Relaxed surfaces of Rb3As4Zn4I (P4/mmm)

Miller indices refer to the conventional cell with roughly a = 4.0 Å, c = 20.0 Å. A slab's termination, or an adsorbate's site, needn't be the most stable one. Unless it was free, the lattice is the bulk crystal's, which may come from another functional.

A (001) slab (8 As, 2 I, 6 Rb and 8 Zn atoms), relaxed in r2SCAN:
24
Lattice="5.6888 0 0 0 5.6888 0 0 0 35.8395" pbc="T T F"
I 0 0 8.268
Rb 2.844 0 10.359
Rb 0 2.844 10.359
As 0 0 12.607
As 2.844 2.844 12.586
Zn 1.42 1.42 14.147
Zn 4.268 1.42 14.147
Zn 1.42 4.268 14.147
Zn 4.268 4.268 14.147
As 2.844 0 15.696
As 0 2.844 15.696
Rb 0 0 17.926
Rb 2.844 2.844 17.913
As 2.844 0 20.143
As 0 2.844 20.143
Zn 1.424 1.424 21.692
Zn 4.265 1.424 21.692
Zn 1.424 4.265 21.692
Zn 4.265 4.265 21.692
As 2.844 2.844 23.232
As 0 0 23.254
Rb 2.844 0 25.48
Rb 0 2.844 25.48
I 2.844 2.844 27.571

A (001) slab (4 As, 1 I, 3 Rb and 4 Zn atoms), relaxed in r2SCAN with the first 4 atoms held:
12
Lattice="4.0226 0 0 0 4.0226 0 0 0 33.5885" pbc="T T F"
As 0 0 13.327
Rb 2.011 2.011 15.588
I 0 0 17.92
Rb 2.011 2.011 20.251
Rb 0 0 8.556
As 2.011 2.011 10.244
Zn 2.011 0 11.81
Zn 0 2.011 11.81
As 0 0 22.492
Zn 2.011 0 24.056
Zn 0 2.011 24.056
As 2.011 2.011 25.621

A (111) slab (32 As, 8 I, 24 Rb and 32 Zn atoms), relaxed in r2SCAN with the first 30 atoms held:
96
Lattice="11.3776 0 0 2.8444 20.1413 0 0 0 27.1636" pbc="T T F"
As 5.689 17.11 11.856
As 11.378 17.11 11.856
Rb 2.844 19.338 12.174
Rb 8.533 19.338 12.174
As 2.844 1.425 12.492
As 8.533 1.425 12.492
As 5.689 4.52 12.933
As 11.378 4.52 12.933
Zn 4.267 15.361 13.043
Zn 7.111 15.361 13.043
Zn 9.955 15.361 13.043
Zn 12.8 15.361 13.043
Rb 2.844 6.758 13.253
Rb 8.533 6.758 13.253
I 5.689 9.066 13.582
I 11.378 9.066 13.582
Rb 2.844 11.375 13.911
Rb 8.533 11.375 13.911
Zn 1.422 2.771 14.12
Zn 4.267 2.771 14.12
Zn 7.111 2.771 14.12
Zn 9.955 2.771 14.12
As 5.689 13.613 14.23
As 11.378 13.613 14.23
As 2.844 16.708 14.672
As 8.533 16.708 14.672
Rb 5.689 18.936 14.99
Rb 11.378 18.936 14.99
As 5.689 1.023 15.308
As 11.378 1.023 15.308
I 11.586 10.973 7.223
As 9.885 15.872 7.203
Rb 2.946 13.191 7.612
As 12.093 15.836 7.839
Rb 8.602 12.749 7.968
As 6.24 15.562 8.143
As 8.287 17.037 8.632
Zn 4.644 3.388 8.931
Zn 1.821 3.312 8.964
Zn 7.547 3.444 9.002
Zn 10.353 3.364 9.003
Rb 11.376 19.24 8.96
Rb 5.897 19.423 9.076
As 6.111 1.634 9.213
Rb 11.505 7.845 9.186
As 0.359 1.539 9.268
As 3.182 5.064 9.579
As 8.995 5.123 9.66
Zn 4.62 15.804 10.061
Rb 5.852 7.208 10.228
I 8.438 9.701 10.189
Zn 12.629 15.837 10.22
I 3.11 9.639 10.278
Zn 9.784 15.914 10.41
Zn 7.124 15.513 10.469
Rb 11.545 11.866 10.864
As 2.927 14.265 10.986
Rb 5.712 12.035 11.106
As 8.716 13.921 11.37
Zn 0.972 2.71 11.502
Zn 6.651 2.684 11.499
Zn 3.843 3.54 11.566
Zn 9.528 3.525 11.598
Zn 7.539 14.608 15.566
Zn 13.223 14.592 15.598
Zn 4.716 15.423 15.662
Zn 10.415 15.449 15.665
As 8.35 4.212 15.794
Rb 11.354 6.098 16.057
As 2.762 3.868 16.177
Rb 5.521 6.267 16.3
Zn 9.943 2.619 16.694
Zn 7.282 2.219 16.754
Zn 4.437 2.296 16.943
I 2.579 8.494 16.886
Rb 11.215 10.925 16.936
I 8.628 8.432 16.974
Zn 1.069 2.328 17.103
As 8.072 13.009 17.504
As 2.507 13.069 17.585
As 5.33 16.593 17.896
Rb 5.561 10.288 17.978
As 10.956 16.499 17.95
Rb 14.014 18.851 18.088
Zn 9.52 14.689 18.162
Zn 12.422 14.745 18.233
Zn 3.868 14.821 18.2
Zn 6.714 14.769 18.161
Rb 8.535 19.034 18.203
As 8.779 1.096 18.531
As 10.827 2.571 19.021
Rb 8.464 5.384 19.196
As 4.974 2.297 19.325
Rb 2.743 4.942 19.552
I 5.48 7.16 19.94
As 7.182 2.261 19.961

A (210) slab (24 As, 6 I, 18 Rb and 24 Zn atoms), relaxed in r2SCAN with the first 30 atoms held:
72
Lattice="8.9948 0 0 0 19.9395 0 0 0 26.6938" pbc="T T F"
As 2.698 2.251 11.548
Zn 7.196 3.814 11.548
Rb 2.698 7.638 11.548
Rb 2.698 12.301 11.548
Zn 7.196 16.126 11.548
As 2.698 17.689 11.548
Rb 5.397 0 12.447
Zn 0.899 3.814 12.447
As 5.397 5.377 12.447
I 5.397 9.97 12.447
As 5.397 14.563 12.447
Zn 0.899 16.126 12.447
As 8.095 2.251 13.347
Zn 3.598 3.814 13.347
Rb 8.095 7.638 13.347
Rb 8.095 12.301 13.347
Zn 3.598 16.126 13.347
As 8.095 17.689 13.347
Rb 1.799 0 14.246
Zn 6.296 3.814 14.246
As 1.799 5.377 14.246
I 1.799 9.97 14.246
As 1.799 14.563 14.246
Zn 6.296 16.126 14.246
As 4.497 2.251 15.146
Zn 0 3.814 15.146
Rb 4.497 7.638 15.146
Rb 4.497 12.301 15.146
Zn 0 16.126 15.146
As 4.497 17.689 15.146
As 2.66 4.295 7.484
Rb 1.219 7.409 7.678
As 1.142 2.37 7.752
Zn 4.628 3.36 8.272
I 3.99 9.504 8.311
As 5.421 16.901 8.52
As 3.914 14.958 8.599
Rb 3.589 19.827 8.627
Zn 8.357 3.468 8.974
Zn 7.428 15.834 9
Rb 6.264 12.24 9.345
As 6.276 2.246 9.511
Rb 6.336 7.33 9.706
Zn 1.901 3.794 9.816
Zn 2.083 15.934 9.876
I 8.988 9.852 10.17
As 8.984 14.708 10.325
As 8.984 5.316 10.507
Rb 0.028 0.075 10.585
Zn 4.589 16.169 10.774
Zn 4.652 3.556 10.939
Zn 2.543 16.383 15.755
Zn 2.607 3.771 15.92
Rb 7.168 19.865 16.109
As 7.206 14.624 16.187
As 7.207 5.231 16.369
I 7.202 10.088 16.523
Zn 5.113 4.005 16.818
Zn 5.294 16.146 16.878
Rb 0.86 12.61 16.988
As 0.92 17.694 17.183
Rb 0.932 7.7 17.349
Zn 8.762 4.106 17.694
Zn 7.834 16.472 17.719
Rb 3.607 0.112 18.066
As 3.282 4.982 18.095
As 1.775 3.039 18.174
I 3.206 10.435 18.383
Zn 2.568 16.58 18.422
As 6.053 17.569 18.941
Rb 5.977 12.531 19.016
As 4.536 15.645 19.21

A (104) slab (16 As, 4 I, 12 Rb and 16 Zn atoms), relaxed in r2SCAN:
48
Lattice="4.0226 0 0 0 25.6219 0 0 0 26.9511" pbc="T T F"
I 0 2.867 8.244
Zn 0 11.384 8.349
Rb 2.011 5.96 8.417
As 0 8.9 8.522
Zn 2.011 20.968 8.65
Rb 2.011 25.351 8.697
As 2.011 12.586 8.909
Rb 0 15.6 8.972
As 2.011 18.5 9.014
As 0 22.218 9.072
Zn 2.011 10.105 9.576
Zn 0 19.805 9.995
Zn 0 8.776 11.037
Rb 2.011 3.231 11.394
As 0 6.23 11.448
Zn 2.011 18.534 11.519
I 0 0.165 11.726
Rb 0 12.924 11.91
As 2.011 15.98 12.016
Rb 2.011 22.688 12.129
As 2.011 9.872 12.153
Zn 2.011 7.373 12.387
As 0 19.672 12.568
Zn 0 17.19 12.94
Zn 0 6.266 14.011
As 0 3.784 14.383
Zn 2.011 16.083 14.564
Rb 2.011 0.768 14.822
As 2.011 13.584 14.798
As 2.011 7.476 14.935
Rb 0 10.532 15.041
I 0 23.291 15.225
Zn 2.011 4.922 15.432
As 0 17.226 15.503
Rb 2.011 20.225 15.557
Zn 0 14.68 15.915
Zn 0 3.651 16.956
Zn 2.011 13.351 17.375
As 0 1.238 17.879
As 2.011 4.956 17.937
Rb 0 7.856 17.979
As 2.011 10.87 18.042
Zn 2.011 2.488 18.301
Rb 2.011 23.727 18.255
As 0 14.556 18.429
Rb 2.011 17.496 18.534
Zn 0 12.072 18.602
I 0 20.589 18.707
